Relaxed crystal structures

Tl2ZnSnSe4 (I-42m), relaxed in r2SCAN+rVV10:
{"group": "I-42m", "cell": {"a": 8.052, "c": 6.609}, "sites": [["Tl", "4c", 0, 0.5, 0], ["Zn", "2b", 0, 0, 0.5], ["Sn", "2a", 0, 0, 0], ["Se", "8i", 0.1679, 0.1679, 0.2552]]}

Ag4SnTeSe2 (R-3m), relaxed in r2SCAN+rVV10:
{"group": "R-3m", "cell": {"a": 4.405, "c": 33.867}, "sites": [["Sn", "3a", 0, 0, 0], ["Te", "3b", 0, 0, 0.5], ["Se", "6c", 0, 0, 0.2854], ["Ag", "6c", 0, 0, 0.4146], ["Ag", "6c", 0, 0, 0.2062]]}

Tl2PbSnSe4 (C2), relaxed in r2SCAN+rVV10:
{"group": "I2", "cell": {"a": 8.065, "b": 7.927, "c": 7.329, "beta": 94.82}, "sites": [["Sn", "2a", 0, 0, 0], ["Pb", "2b", 0, 0.0647, 0.5], ["Tl", "2a", 0, 0.5021, 0], ["Tl", "2b", 0, 0.5318, 0.5], ["Se", "4c", 0.1974, 0.1899, 0.196], ["Se", "4c", 0.834, 0.8318, 0.2236]]}

Tl2CdSnSe4 (P4/nbm), relaxed in r2SCAN+rVV10:
{"group": "P4/nbm", "origin": 1, "cell": {"a": 8.036, "c": 6.898}, "sites": [["Tl", "2a", 0, 0, 0], ["Tl", "2b", 0, 0, 0.5], ["Sn", "2c", 0, 0.5, 0], ["Cd", "2d", 0, 0.5, 0.5], ["Se", "8m", 0.1734, 0.6734, 0.2383]]}

Tl2CdSnSe4 (C2/c), relaxed in r2SCAN+rVV10:
{"group": "C2/c", "cell": {"a": 11.375, "b": 11.22, "c": 15.817, "beta": 108.63}, "sites": [["Tl", "8f", 0.4352, 0.2324, 0.1164], ["Tl", "8f", 0.2012, 0.0035, 0.6251], ["Cd", "8f", 0.4208, 0.1405, 0.8443], ["Sn", "8f", 0.1658, 0.1056, 0.363], ["Se", "4e", 0, 0.9714, 0.25], ["Se", "4e", 0, 0.5081, 0.25], ["Se", "8f", 0.1952, 0.4454, 0.0468], ["Se", "8f", 0.2653, 0.2343, 0.2742], ["Se", "8f", 0.4405, 0.294, 0.5398]]}
